Relaxed surfaces of Cs3B11H2Si (Cmcm)

Miller indices refer to the conventional cell with roughly a = 6.2 Å, b = 25.3 Å, c = 6.2 Å. A slab's termination, or an adsorbate's site, needn't be the most stable one. Unless it was free, the lattice is the bulk crystal's, which may come from another functional.

A (010) slab (22 B, 6 Cs, 4 H and 2 Si atoms), relaxed in r2SCAN+rVV10:
34
Lattice="6.1896 0 0 0 6.1893 0 0 0 25.9704" pbc="T T F"
Cs 4.642 0 8.228
Cs 1.547 3.095 8.225
H 4.642 3.095 8.186
H 1.547 0 8.272
B 4.642 3.095 9.419
B 1.547 0 9.501
B 0.601 0.946 10.595
B 2.493 0.946 10.595
B 3.732 2.184 10.586
B 5.553 2.184 10.586
B 3.732 4.005 10.586
B 5.553 4.005 10.586
B 0.601 5.243 10.595
B 2.493 5.243 10.595
B 4.642 3.095 11.786
Si 1.547 0 12.123
Cs 4.642 0 12.985
Cs 1.547 3.095 12.985
Si 4.642 3.095 13.847
B 1.547 0 14.184
B 0.637 0.91 15.384
B 2.458 0.91 15.384
B 3.696 2.149 15.375
B 5.588 2.149 15.375
B 3.696 4.041 15.375
B 5.588 4.041 15.375
B 0.637 5.279 15.384
B 2.458 5.279 15.384
B 4.642 3.095 16.469
B 1.547 0 16.551
Cs 4.642 0 17.745
Cs 1.547 3.095 17.742
H 4.642 3.095 17.699
H 1.547 0 17.784

A (041) slab (66 B, 18 Cs, 12 H and 6 Si atoms), relaxed in r2SCAN+rVV10:
102
Lattice="6.1893 0 0 -3.0947 17.7019 0 0 0 29.6606" pbc="T T F"
Cs 3.095 16.97 7.724
H 0 16.164 7.95
Cs 0 8.787 8.065
H 3.095 8.828 8.191
Cs 3.095 3.117 8.31
B 0 4.29 8.672
B -0.926 5.555 8.748
B 0.926 5.555 8.748
B 0 16.97 8.864
B 3.095 7.979 9.065
B 2.122 6.582 9.224
B 4.067 6.582 9.224
B 2.21 0.207 9.759
B 3.979 0.207 9.759
Si 0 2.745 9.904
H 0 11.066 10.269
Cs 3.095 11.12 10.31
B 1.045 1.101 10.493
B 5.144 1.101 10.493
B 2.17 7.892 10.546
B 4.02 7.892 10.546
Si 3.095 6.095 10.939
B 0 10.224 11.165
B -0.911 8.763 11.393
B 0.911 8.763 11.393
B 0.919 2.453 11.744
B 5.271 2.453 11.744
Cs 0 5.557 11.725
B 0 0.975 11.844
B 3.095 4.727 12.425
Cs 0 13.35 12.442
H 3.095 13.258 12.532
B 2.177 3.264 12.622
B 4.013 3.264 12.622
B -0.908 10.08 12.645
B 0.908 10.08 12.645
H 0 0.14 12.733
Cs 3.095 0.027 12.8
B 0 8.591 12.892
B 3.095 12.396 13.402
B 2.146 10.955 13.511
B 4.043 10.955 13.511
Cs 3.095 7.735 13.745
B 2.188 4.537 13.929
B 4.001 4.537 13.929
B 3.095 3.06 14.082
Si 0 7.164 14.404
H 0 15.501 14.704
Cs 3.095 15.475 14.685
B 0.948 5.411 14.817
B 5.242 5.411 14.817
B -2.147 12.291 14.844
B 2.147 12.291 14.844
Cs 0 2.227 14.975
H 3.095 2.201 14.957
Si 3.095 10.538 15.256
B 0 14.642 15.578
B -0.907 13.165 15.731
B 0.907 13.165 15.731
Cs 0 9.967 15.916
B -0.949 6.747 16.149
B 0.949 6.747 16.149
B 0 5.306 16.259
B 3.095 9.111 16.768
H 3.095 17.562 16.928
Cs 0 17.675 16.86
B 2.187 7.622 17.016
B 4.003 7.622 17.016
B -0.918 14.438 17.039
B 0.918 14.438 17.039
H 0 4.443 17.129
Cs 3.095 4.352 17.218
B 0 12.975 17.235
B 3.095 16.726 17.817
Cs 3.095 12.145 17.936
B -2.176 15.249 17.917
B 2.176 15.249 17.917
B 2.183 8.939 18.268
B 4.006 8.939 18.268
B 3.095 7.478 18.495
Si 0 11.607 18.722
B -0.925 9.81 19.114
B 0.925 9.81 19.114
B -2.05 16.601 19.168
B 2.05 16.601 19.168
Cs 0 6.581 19.351
H 3.095 6.636 19.392
Si 3.095 14.957 19.756
B -0.884 17.495 19.901
B 0.884 17.495 19.901
B -0.973 11.12 20.437
B 0.973 11.12 20.437
B 0 9.723 20.595
B 3.095 0.732 20.797
B 2.169 12.147 20.913
B 4.021 12.147 20.913
B 3.095 13.412 20.988
Cs 0 14.585 21.35
H 0 8.873 21.469
Cs 3.095 8.915 21.595
H 3.095 1.538 21.711
Cs 0 0.732 21.937

A (041) slab (66 B, 18 Cs, 12 H and 6 Si atoms), relaxed in r2SCAN+rVV10:
102
Lattice="6.1893 0 0 -3.0947 17.7019 0 0 0 29.6606" pbc="T T F"
Cs 3.095 16.954 7.709
H 0 16.101 8.027
Cs 0 8.79 8.057
H 3.095 8.853 8.2
Cs 3.095 3.185 8.333
B 0 4.306 8.683
B -0.906 5.591 8.73
B 0.906 5.591 8.73
B 0 16.959 8.888
B 3.095 7.998 9.069
B 2.12 6.596 9.216
B 4.069 6.596 9.216
B 2.192 0.2 9.755
B 3.997 0.2 9.755
Si 0 2.757 9.896
H 0 11.082 10.279
Cs 3.095 11.117 10.309
B 1.026 1.097 10.48
B 5.163 1.097 10.48
B 2.166 7.902 10.544
B 4.023 7.902 10.544
Si 3.095 6.111 10.931
B 0 10.235 11.172
B -0.911 8.774 11.393
B 0.911 8.774 11.393
B 0.923 2.451 11.735
B 5.266 2.451 11.735
Cs 0 5.57 11.708
B 0 0.983 11.857
B 3.095 4.731 12.414
Cs 0 13.341 12.448
H 3.095 13.263 12.54
B 2.18 3.262 12.61
B 4.01 3.262 12.61
H 0 0.15 12.747
B -0.909 10.086 12.65
B 0.909 10.086 12.65
Cs 3.095 0.025 12.804
B 0 8.598 12.893
B 3.095 12.4 13.41
B 2.145 10.96 13.519
B 4.044 10.96 13.519
Cs 3.095 7.741 13.738
B 2.186 4.534 13.918
B 4.004 4.534 13.918
B 3.095 3.06 14.075
Si 0 7.164 14.397
H 0 15.502 14.711
Cs 3.095 15.468 14.678
B 0.946 5.409 14.806
B 5.243 5.409 14.806
H 3.095 2.2 14.95
B -2.148 12.293 14.854
B 2.148 12.293 14.854
Cs 0 2.234 14.983
Si 3.095 10.538 15.263
B 0 14.642 15.585
B -0.909 13.168 15.743
B 0.909 13.168 15.743
Cs 0 9.961 15.923
B -0.949 6.742 16.141
B 0.949 6.742 16.141
B 0 5.302 16.25
B 3.095 9.104 16.768
H 3.095 17.552 16.914
Cs 0 17.677 16.857
B 2.186 7.616 17.011
B 4.003 7.616 17.011
H 0 4.439 17.121
B -0.915 14.44 17.051
B 0.915 14.44 17.051
Cs 3.095 4.361 17.212
B 0 12.971 17.246
B 3.095 16.719 17.804
B -2.171 15.251 17.926
B 2.171 15.251 17.926
Cs 3.095 12.131 17.952
B 2.183 8.928 18.268
B 4.006 8.928 18.268
B 3.095 7.466 18.489
Si 0 11.591 18.73
B -0.928 9.8 19.117
B 0.928 9.8 19.117
B -2.069 16.605 19.181
B 2.069 16.605 19.181
Cs 0 6.585 19.352
H 3.095 6.62 19.382
Si 3.095 14.944 19.765
B -0.903 17.502 19.906
B 0.903 17.502 19.906
B -0.974 11.106 20.444
B 0.974 11.106 20.444
B 0 9.704 20.591
B 3.095 0.743 20.773
B 2.188 12.111 20.93
B 4.001 12.111 20.93
B 3.095 13.396 20.978
Cs 0 14.517 21.328
H 0 8.849 21.461
H 3.095 1.601 21.633
Cs 3.095 8.912 21.603
Cs 0 0.748 21.951

A (111) slab (66 B, 18 Cs, 12 H and 6 Si atoms), relaxed in r2SCAN+rVV10:
102
Lattice="8.7532 0 0 2.1882 12.8414 0 0 0 29.3178" pbc="T T F"
Cs 3.299 7.416 7.826
Cs 7.588 7.71 7.823
B 5.478 4.859 8.736
Cs 3.295 11.77 8.768
B 1.095 4.77 8.93
H 1.098 2.159 9.446
H 5.472 2.299 9.409
B 9.858 9.494 9.575
B 1.095 3.336 9.693
B 5.474 3.476 9.676
B 5.451 9.471 9.691
B 2.428 4.559 9.94
B 4.147 4.581 9.928
B 6.804 4.575 9.929
B 8.519 4.555 9.94
B 1.091 5.812 10.2
Si 5.481 6.121 10.233
Si 9.84 7.768 10.538
B 5.474 8.064 10.661
B 2.433 9.233 10.889
B 4.17 9.244 10.894
B 6.761 9.27 10.868
B 8.506 9.261 10.859
B 1.097 4.327 11.117
B 9.854 10.33 11.057
B 5.459 10.421 11.097
B 5.475 4.329 11.189
H 9.882 11.529 11.29
H 5.427 11.62 11.325
Cs 3.348 1.749 11.494
Cs 7.598 1.738 11.494
B 5.472 9.014 12.13
B 9.845 8.985 12.163
Cs 3.285 6.498 12.538
Cs 7.657 6.505 12.54
B 1.096 3.973 12.868
B 5.473 3.966 12.925
Cs 7.669 11.153 13.41
Cs 3.269 11.141 13.45
H 1.094 1.419 13.673
H 5.474 1.354 13.686
B 1.095 2.616 13.925
B 5.473 2.556 13.933
B 9.844 8.648 13.9
B 5.472 8.666 13.872
B 2.434 3.696 14.153
B 4.184 3.698 14.162
B 6.762 3.699 14.16
B 8.509 3.696 14.151
B 5.472 4.881 14.416
Si 1.095 5.2 14.472
Si 5.47 6.896 14.846
B 9.846 7.215 14.902
B 2.381 8.397 15.156
B 4.131 8.399 15.165
B 6.809 8.399 15.167
B 8.556 8.397 15.157
B 1.093 3.429 15.446
B 5.475 3.448 15.418
B 5.47 9.479 15.393
B 9.845 9.54 15.385
H 5.471 10.677 15.645
H 9.844 10.741 15.632
Cs 7.649 0.943 15.908
Cs 3.296 0.954 15.868
B 5.469 8.123 16.45
B 9.845 8.129 16.393
Cs 3.28 5.597 16.78
Cs 7.661 5.591 16.778
B 1.093 3.082 17.188
B 5.474 3.111 17.155
Cs 3.217 10.347 17.824
Cs 7.72 10.357 17.824
H 1.138 0.476 17.993
H 5.436 0.566 18.028
B 9.844 7.767 18.129
B 1.106 1.674 18.221
B 5.468 7.768 18.201
B 5.464 1.766 18.261
B 8.558 2.825 18.45
B 2.395 2.852 18.424
B 4.132 2.862 18.428
B 6.812 2.834 18.459
B 1.091 4.031 18.657
Si 5.478 4.328 18.78
Si 1.084 5.975 19.085
B 5.474 6.284 19.118
B 2.418 7.515 19.39
B 4.137 7.536 19.378
B 6.799 7.54 19.378
B 8.514 7.52 19.389
B 1.114 2.625 19.626
B 9.844 8.62 19.642
B 5.47 8.76 19.625
B 5.46 2.602 19.743
H 9.847 9.796 19.909
H 5.467 9.937 19.872
B 5.47 7.326 20.388
Cs 3.27 0.325 20.55
B 9.84 7.236 20.582
Cs 7.73 4.385 21.495
Cs 3.266 4.679 21.492

A (221) slab (110 B, 30 Cs, 20 H and 10 Si atoms), relaxed in r2SCAN+rVV10:
170
Lattice="13.8403 0 0 1.3839 12.9527 0 0 0 29.9086" pbc="T T F"
H 11.898 1.439 7.136
Cs 5.574 4.42 7.202
B 12.345 1.917 8.148
Cs 9.941 4.829 8.419
Cs 13.879 9.271 8.64
B 3.048 2.432 8.669
Si 2.813 5.909 8.684
B 13.742 2.277 8.769
B 7.244 7.484 8.829
B 4.046 7.347 9.042
B 1.468 2.523 9.229
B 2.72 3.936 9.174
H 6.936 10.096 9.191
B 5.671 7.605 9.321
Cs 9.539 0.499 9.352
B 6.943 8.935 9.479
B 12.062 2.505 9.554
B 7.331 2.75 9.571
B 2.543 7.485 9.76
B 2.758 1.458 9.916
Cs 13.679 5.338 9.857
B 11.402 7.696 9.868
B 4.035 2.788 9.975
B 6.961 6.442 10.043
H 2.786 0.308 10.24
B 8.188 7.816 10.18
Cs 4.07 10.322 10.3
B 5.674 2.943 10.45
Si 6.972 4.496 10.431
H 11.1 10.26 10.51
B 2.405 2.986 10.659
B 9.802 7.916 10.692
B 6.543 7.951 10.844
B 11.078 9.073 10.802
B 6.954 1.961 11.042
B 11.528 3.03 11.034
B 8.21 3.127 11.241
B 1.788 8.013 11.199
H 6.96 0.772 11.325
Si 11.06 6.477 11.396
Cs 13.804 0.602 11.49
B 12.328 8.068 11.457
Cs 4.182 5.607 11.666
B 9.854 3.234 11.774
H 1.357 10.627 11.78
Cs 8.352 10.71 11.788
B 11.073 4.496 11.888
B 6.531 3.329 12.05
B 13.99 8.196 11.965
B 1.366 9.441 12.089
B 1.814 3.389 12.267
B 10.652 8.275 12.282
B 11.063 2.192 12.47
B 5.952 8.333 12.478
B 12.291 3.43 12.599
B 1.358 7.143 12.659
Cs 4.234 1.018 12.753
H 11.061 1 12.762
B 2.595 8.413 12.76
Cs 8.316 5.976 12.963
B 13.947 3.563 13.096
Si 1.354 5.159 13.095
H 5.528 10.896 13.126
Cs 12.452 10.923 13.133
B 4.262 8.538 13.283
B 10.663 3.624 13.372
B 5.533 9.709 13.423
B 0.96 8.598 13.559
B 1.392 2.602 13.738
B 5.962 3.698 13.674
B 2.652 3.781 13.898
B 10.096 8.677 13.89
H 1.408 1.413 14.038
Cs 8.302 1.367 14.027
Si 5.541 7.152 14.065
B 6.809 8.747 14.1
Cs 12.456 6.318 14.297
B 4.322 3.893 14.441
Cs 2.76 11.244 14.486
H 9.691 11.293 14.489
B 5.55 5.151 14.564
B 8.464 8.877 14.649
B 0.979 3.973 14.716
B 9.688 10.1 14.784
B 5.125 8.939 14.919
B 10.099 4.014 14.989
B 5.537 2.853 15.125
B 14.245 8.98 15.193
B 6.76 4.076 15.26
B 9.675 7.802 15.345
H 5.533 1.66 15.42
Cs 12.464 1.709 15.422
B 10.902 9.06 15.468
Cs 2.768 6.635 15.612
B 8.415 4.206 15.809
Si 9.683 5.801 15.844
H 13.816 11.54 15.871
Cs 6.922 11.586 15.881
B 5.129 4.276 16.018
B 12.572 9.171 16.011
B 9.262 9.254 16.235
B 13.832 10.351 16.17
B 14.264 4.354 16.35
B 9.691 3.244 16.486
B 4.561 9.329 16.536
B 10.963 4.415 16.625
Cs 2.772 2.03 16.776
H 9.697 2.056 16.783
Si 13.87 7.794 16.814
B 1.278 9.389 16.812
Cs 6.908 6.977 16.946
B 12.629 4.54 17.149
H 4.163 11.952 17.147
B 13.866 5.81 17.249
Cs 10.99 11.935 17.156
B 2.933 9.523 17.31
B 9.272 4.619 17.431
B 4.162 10.761 17.438
B 4.572 4.677 17.627
B 13.41 9.564 17.642
B 13.859 3.512 17.82
B 1.234 4.757 17.944
B 8.693 9.624 17.859
B 4.151 8.457 18.021
Cs 6.872 2.243 18.121
H 13.867 2.326 18.129
B 5.37 9.719 18.134
Cs 11.043 7.346 18.243
Cs 1.421 12.35 18.419
B 2.896 4.885 18.452
Si 4.165 6.476 18.513
H 8.264 12.18 18.584
B 13.436 4.94 18.71
B 7.014 9.825 18.668
B 3.696 9.923 18.874
B 8.27 10.992 18.867
B 4.146 3.88 19.107
B 8.682 5.001 19.064
B 5.423 5.037 19.217
B 12.819 9.967 19.25
H 4.124 2.692 19.399
Si 8.252 8.457 19.477
B 9.55 10.01 19.459
Cs 11.154 2.631 19.608
B 7.037 5.137 19.729
H 12.438 12.645 19.668
B 8.263 6.511 19.865
B 11.189 10.165 19.934
B 3.822 5.257 20.04
B 12.466 11.495 19.993
B 12.681 5.468 20.148
Cs 1.545 7.615 20.051
B 7.893 10.203 20.337
B 8.281 4.018 20.429
B 3.163 10.448 20.354
B 9.553 5.347 20.588
Cs 5.685 12.454 20.556
H 8.288 2.857 20.718
B 12.505 9.017 20.735
B 13.756 10.43 20.68
B 11.178 5.605 20.867
B 7.981 5.469 21.079
B 1.482 10.676 21.139
Si 12.411 7.043 21.225
B 12.176 10.521 21.24
Cs 1.345 3.682 21.268
Cs 5.284 8.124 21.489
B 2.88 11.035 21.761
Cs 9.65 8.533 22.707
H 3.327 11.513 22.773

A (131) slab (66 B, 18 Cs, 12 H and 6 Si atoms), relaxed in r2SCAN+rVV10 with the first 44 atoms held:
102
Lattice="8.7532 0 0 -2.1886 14.2552 0 0 0 28.7252" pbc="T T F"
B 1.094 9.623 12.116
B 5.47 9.653 12.075
H 1.094 6.902 12.154
H 5.47 6.976 12.193
Cs -1.095 12.167 12.42
Cs 3.282 12.166 12.42
H 7.659 3.102 12.648
B 3.282 0.455 12.724
H 3.282 3.176 12.686
B 1.094 7.996 12.722
B 7.659 0.425 12.765
B 5.47 8.067 12.759
B -0.193 9.03 13.258
B 2.38 9.03 13.258
B 4.133 9.037 13.262
B 6.808 9.037 13.262
B 1.094 10.095 13.811
Si 5.47 10.393 13.965
Cs 3.282 5.934 14.117
Cs 7.659 5.933 14.117
B 1.093 13.896 14.276
B 5.47 13.88 14.325
B 1.094 8.438 14.401
B 5.47 8.421 14.449
Cs 1.094 2.129 14.608
Cs 5.47 2.128 14.608
Si 1.094 11.924 14.76
B 5.47 12.222 14.914
B -1.996 13.287 15.467
B -0.244 13.28 15.463
B 2.431 13.28 15.463
B 4.183 13.287 15.467
B 7.659 0.066 16.004
H 5.47 4.887 16.039
B 1.094 7.638 15.96
B 5.47 7.607 16.001
B 1.094 14.25 15.966
H 1.094 4.961 16.078
Cs -1.095 10.151 16.305
Cs 3.282 10.151 16.305
H 3.282 1.086 16.533
H 7.659 1.16 16.571
B 5.47 12.695 16.609
B 1.094 12.664 16.65
Cs 1.143 0.154 8.153
Cs 5.422 0.154 8.153
H 5.47 8.838 8.302
H 1.094 8.971 8.307
B 1.093 11.623 8.322
B 5.47 11.489 8.51
B 5.47 9.905 8.851
B 1.094 10.041 8.869
B -0.232 11.036 9.409
B 2.419 11.036 9.409
B 4.137 11.017 9.419
B 6.803 11.017 9.418
B 5.47 12.167 10.004
Si 1.093 12.446 10.106
Cs -1.055 7.915 10.178
Cs 3.242 7.917 10.178
Cs 1.117 3.952 10.333
Cs 5.447 3.953 10.335
B 7.658 1.662 10.382
B 3.283 1.606 10.45
B 5.47 10.485 10.491
B 1.093 10.456 10.556
Si 5.47 13.978 10.845
B 1.093 14.23 11.031
B 0.246 1.028 11.59
B 1.995 1.035 11.585
B 4.57 1.035 11.586
B 6.318 1.027 11.59
B 7.659 2.011 12.068
B 3.282 2.081 12.115
B 1.094 6.037 16.631
B 5.47 5.964 16.576
B -0.245 7.038 17.123
B 2.433 7.038 17.123
B 4.164 7.04 17.113
B 6.777 7.04 17.113
B 5.47 8.154 17.664
Si 1.094 8.395 17.84
B 5.471 6.535 18.134
B 1.094 11.85 18.239
B 5.47 11.882 18.171
B 1.094 6.473 18.257
Cs 1.055 0.265 18.561
Cs 5.51 0.262 18.56
Si 5.47 9.9 18.607
B 1.094 10.172 18.715
B -0.242 11.321 19.308
B 2.429 11.321 19.308
B 4.142 11.299 19.317
B 6.798 11.299 19.317
B 5.47 12.288 19.86
B 1.094 12.435 19.874
B 1.093 10.85 20.205
B 5.47 10.698 20.392
H 5.47 13.348 20.435
H 1.094 13.494 20.427
Cs -1.134 7.826 20.495
Cs 3.321 7.825 20.495

A (151) slab (88 B, 24 Cs, 16 H and 8 Si atoms), relaxed in r2SCAN+rVV10 with the first 70 atoms held:
136
Lattice="8.7532 0 0 2.1878 16.7281 0 0 0 32.5846" pbc="T T F"
Cs 3.282 11.227 12.982
Cs 7.659 11.227 12.982
B 2.431 7.988 13.074
B 4.183 7.982 13.069
B 6.757 7.982 13.069
B 8.51 7.988 13.074
Cs 3.282 4.77 13.185
Cs 7.659 4.771 13.185
B 9.847 15.292 13.604
B 5.47 15.353 13.657
B 5.47 8.889 13.853
B 5.47 13.63 13.868
B 9.847 13.591 13.901
B 5.47 7.14 14.042
B 1.094 7.113 14.085
Si 9.847 9.143 14.073
H 9.847 16.222 14.408
H 5.47 16.285 14.463
H 1.094 3.306 14.811
H 5.471 3.369 14.866
Si 5.47 10.448 15.201
B 5.47 12.478 15.189
B 9.847 12.451 15.232
B 1.094 5.961 15.406
B 5.471 6 15.373
B 9.847 10.702 15.421
B 1.094 4.237 15.617
B 5.471 4.298 15.67
Cs 3.282 14.821 16.09
Cs 7.659 14.82 16.089
B 2.381 11.609 16.205
B 4.133 11.603 16.2
B 6.808 11.603 16.2
B 8.56 11.609 16.206
Cs 3.282 8.364 16.292
Cs 7.659 8.364 16.292
B 2.381 5.119 16.379
B 4.133 5.125 16.384
B 6.808 5.125 16.384
B 8.56 5.119 16.379
Cs 3.282 1.908 16.496
Cs 7.659 1.907 16.495
B 5.47 12.43 16.915
B 9.847 12.491 16.968
B 1.094 6.026 17.164
B 5.47 10.728 17.212
B 9.847 10.767 17.179
B 1.094 4.277 17.353
B 5.471 4.25 17.396
Si 5.471 6.28 17.383
H 5.47 13.36 17.719
H 9.847 13.423 17.773
H 5.471 0.443 18.122
H 1.094 0.506 18.176
Si 1.094 7.585 18.512
B 5.471 9.588 18.543
B 9.847 9.615 18.499
B 1.094 3.137 18.683
B 5.471 3.098 18.716
B 5.471 7.839 18.731
B 5.471 1.375 18.928
B 1.094 1.436 18.98
Cs 3.282 11.957 19.399
Cs 7.659 11.958 19.4
B 2.431 8.741 19.511
B 4.184 8.747 19.516
B 6.758 8.747 19.516
B 8.51 8.741 19.511
Cs 3.282 5.501 19.603
Cs 7.659 5.501 19.603
H 9.847 8.929 8.213
H 5.47 9.066 8.248
B 5.47 11.64 8.874
B 9.847 9.836 8.993
B 5.47 9.974 9.044
B 9.847 11.448 9.043
Cs 3.337 14.412 9.374
Cs 7.604 14.411 9.374
Cs 3.326 7.576 9.802
Cs 7.615 7.576 9.802
B 2.432 10.794 9.803
B 4.146 10.817 9.798
B 6.794 10.817 9.798
B 8.509 10.794 9.803
B 9.847 11.789 10.64
B 9.847 10.036 10.721
B 5.47 9.987 10.783
Si 5.47 12.032 10.8
H 1.094 6.226 11.545
H 5.47 6.158 11.502
Si 9.847 13.359 11.874
B 5.471 15.284 11.928
B 9.846 15.358 11.877
B 5.47 8.816 12.108
B 9.847 8.855 12.077
B 5.47 13.56 12.108
B 5.47 7.093 12.304
B 1.094 7.154 12.348
Cs 1.115 0.869 12.397
Cs 5.449 0.866 12.397
B 2.434 14.458 12.896
B 4.183 14.464 12.894
B 6.758 14.463 12.894
B 8.506 14.457 12.896
B 2.434 2.292 19.688
B 4.164 2.301 19.68
B 6.778 2.301 19.68
B 8.508 2.291 19.688
B 9.847 9.572 20.234
B 5.471 9.635 20.277
B 5.471 3.263 20.466
B 1.094 7.875 20.507
B 5.471 7.916 20.479
B 5.471 1.583 20.564
B 1.094 1.475 20.663
Si 1.094 3.444 20.69
H 9.847 10.495 21.036
H 5.471 10.566 21.079
Si 5.471 4.738 21.788
B 5.471 6.765 21.813
B 1.094 4.97 21.95
B 1.094 6.714 21.874
B 4.145 5.928 22.797
B 6.796 5.928 22.798
B 2.431 5.952 22.793
B 8.51 5.952 22.793
Cs 3.326 9.179 22.777
Cs 7.615 9.178 22.777
Cs 3.32 2.297 23.149
Cs 7.621 2.297 23.149
B 1.094 5.291 23.553
B 5.471 6.761 23.554
B 1.094 6.907 23.6
B 5.471 5.088 23.716
H 5.471 7.662 24.358
H 1.094 7.811 24.385

A (111) slab (66 B, 18 Cs, 12 H and 6 Si atoms), relaxed in r2SCAN+rVV10 with the first 34 atoms held:
102
Lattice="8.7532 0 0 2.1882 12.8414 0 0 0 28.8866" pbc="T T F"
Cs 3.282 6.421 12.503
Cs 7.659 6.421 12.503
B 1.094 3.921 12.934
B 5.471 3.904 12.982
Cs 3.282 11.103 13.312
Cs 7.659 11.102 13.312
B 5.471 8.631 13.748
H 5.471 1.323 13.842
B 9.847 8.63 13.799
H 1.094 1.405 13.856
B 5.471 2.537 14.052
B 1.094 2.616 14.065
B 2.432 3.693 14.252
B 4.184 3.685 14.25
B 6.758 3.685 14.25
B 8.51 3.693 14.252
B 5.471 4.867 14.455
Si 1.094 5.198 14.512
Si 5.471 6.898 14.806
B 9.847 7.229 14.863
B 2.381 8.411 15.068
B 4.133 8.403 15.066
B 6.808 8.403 15.066
B 8.561 8.411 15.068
B 5.471 9.479 15.252
B 9.847 9.559 15.266
B 5.471 3.466 15.518
H 5.471 10.691 15.462
H 9.847 10.773 15.476
B 1.094 3.465 15.569
Cs 3.283 0.993 16.006
Cs 7.659 0.994 16.006
B 9.847 8.191 16.336
B 5.471 8.175 16.384
Cs 7.621 7.238 7.75
Cs 3.319 7.235 7.751
Cs 3.303 11.59 8.646
B 5.471 4.643 8.749
Cs 7.639 11.604 8.656
B 1.094 4.596 8.932
B 9.846 9.355 9.414
B 5.471 9.32 9.5
H 1.094 2.002 9.569
H 5.471 2.109 9.555
B 1.094 3.193 9.77
B 5.471 3.308 9.761
B 2.418 4.408 9.979
B 4.141 4.418 9.969
B 6.801 4.417 9.97
B 8.523 4.407 9.98
B 1.094 5.667 10.191
Si 5.471 5.968 10.204
Si 9.847 7.652 10.447
B 5.471 7.951 10.554
B 2.434 9.127 10.76
B 4.182 9.133 10.754
B 6.76 9.134 10.754
B 8.507 9.128 10.761
B 9.848 10.21 10.903
B 5.47 10.29 10.929
H 9.848 11.429 11.087
H 5.47 11.511 11.104
B 1.094 4.22 11.176
B 5.471 4.213 11.242
Cs 3.31 1.692 11.666
Cs 7.631 1.688 11.664
B 5.471 8.927 12.017
B 9.847 8.91 12.059
Cs 3.288 5.663 16.816
Cs 7.655 5.668 16.797
B 1.095 3.167 17.303
B 5.469 3.19 17.266
Cs 3.265 10.461 17.65
Cs 7.672 10.472 17.661
H 1.114 0.568 18.129
B 5.469 7.878 18.14
B 9.849 7.877 18.085
H 5.472 0.652 18.156
B 1.115 1.764 18.333
B 5.477 1.851 18.374
B 6.817 2.944 18.527
B 8.553 2.941 18.531
B 2.408 2.958 18.518
B 4.144 2.969 18.517
B 1.092 4.16 18.741
Si 5.524 4.447 18.895
Si 1.048 6.113 19.134
B 5.484 6.423 19.117
B 2.421 7.686 19.324
B 4.133 7.697 19.314
B 6.801 7.717 19.319
B 8.509 7.71 19.338
B 9.847 8.829 19.528
B 5.46 8.945 19.515
B 1.116 2.761 19.678
H 9.858 10.018 19.737
H 5.451 10.124 19.715
B 5.423 2.723 19.817
B 5.471 7.537 20.299
B 9.851 7.486 20.493
Cs 7.662 0.823 21.013
Cs 3.202 4.632 21.571

A (041) slab (66 B, 18 Cs, 12 H and 6 Si atoms), relaxed in r2SCAN+rVV10:
102
Lattice="6.1893 0 0 -3.0947 17.7019 0 0 0 29.7233" pbc="T T F"
Cs 0 7.077 7.38
H 3.095 5.491 7.929
Cs 0 15.788 8.076
H 3.095 15.84 8.184
B -0.812 12.742 8.674
B 0.812 12.742 8.674
B 3.095 6.335 8.795
Si 0 10.941 8.807
Cs 3.095 10.261 8.869
B 3.095 14.988 9.059
B -2.21 13.501 9.264
B 2.21 13.501 9.264
B 2.131 7.154 9.716
B 4.058 7.154 9.716
B 0 9.449 10.219
Cs 0 0.343 10.356
H 3.095 0.267 10.411
B -0.94 7.985 10.501
B 0.94 7.985 10.501
B -2.186 14.802 10.535
B 2.186 14.802 10.535
B 3.095 13.302 10.755
B 0 17.111 11.287
B -0.941 15.667 11.401
B 0.941 15.667 11.401
B -0.906 9.271 11.745
B 0.906 9.271 11.745
Cs 0 12.476 11.698
B 0 7.797 11.952
Si 3.095 11.833 12.154
Cs 3.095 2.524 12.518
H 0 2.521 12.564
B 2.148 10.109 12.591
B 4.041 10.109 12.591
B -0.946 17.011 12.73
B 0.946 17.011 12.73
Cs 3.095 6.87 12.796
H 0 6.958 12.838
Si 0 15.268 13.162
B 0 1.648 13.429
B 0.91 0.18 13.603
B 5.279 0.18 13.603
Cs 3.095 14.638 13.766
B 2.154 11.441 13.931
B 4.035 11.441 13.931
B 3.095 9.994 14.028
B 0 13.802 14.632
Cs 0 4.638 14.723
H 3.095 4.638 14.833
B -0.911 12.305 14.826
B 0.911 12.305 14.826
B 0.911 1.456 14.898
B 5.278 1.456 14.898
H 3.095 9.123 14.891
Cs 0 9.124 15
B 3.095 17.661 15.091
B 3.095 3.768 15.695
B 2.154 2.32 15.792
B 4.035 2.32 15.792
Cs 0 16.825 15.957
B -0.91 13.581 16.121
B 0.91 13.581 16.121
B 0 12.113 16.295
Si 3.095 16.195 16.561
H 0 6.803 16.886
Cs 3.095 6.891 16.928
B -2.149 14.453 16.993
B 2.149 14.453 16.993
B 2.148 3.652 17.133
B 4.041 3.652 17.133
H 0 11.241 17.159
Cs 3.095 11.237 17.205
Si 3.095 1.928 17.569
B 0 5.964 17.772
Cs 0 1.286 18.025
B 0.906 4.491 17.979
B 5.283 4.491 17.979
B -2.154 15.797 18.322
B 2.154 15.797 18.322
B 3.095 14.352 18.437
B 3.095 0.459 18.968
B -0.94 5.776 19.222
B 0.94 5.776 19.222
B -0.909 16.661 19.188
B 0.909 16.661 19.188
H 3.095 13.495 19.313
Cs 0 13.418 19.367
B 0 4.312 19.505
B 2.131 6.607 20.007
B 4.058 6.607 20.007
B 2.21 0.26 20.459
B 3.979 0.26 20.459
B 0 16.476 20.664
Si 0 2.82 20.917
Cs 3.095 3.5 20.854
B 3.095 7.427 20.928
B 0.812 1.019 21.05
B 5.378 1.019 21.05
H 0 15.624 21.539
Cs 3.095 15.675 21.647
H 3.095 8.271 21.794
Cs 0 6.684 22.344
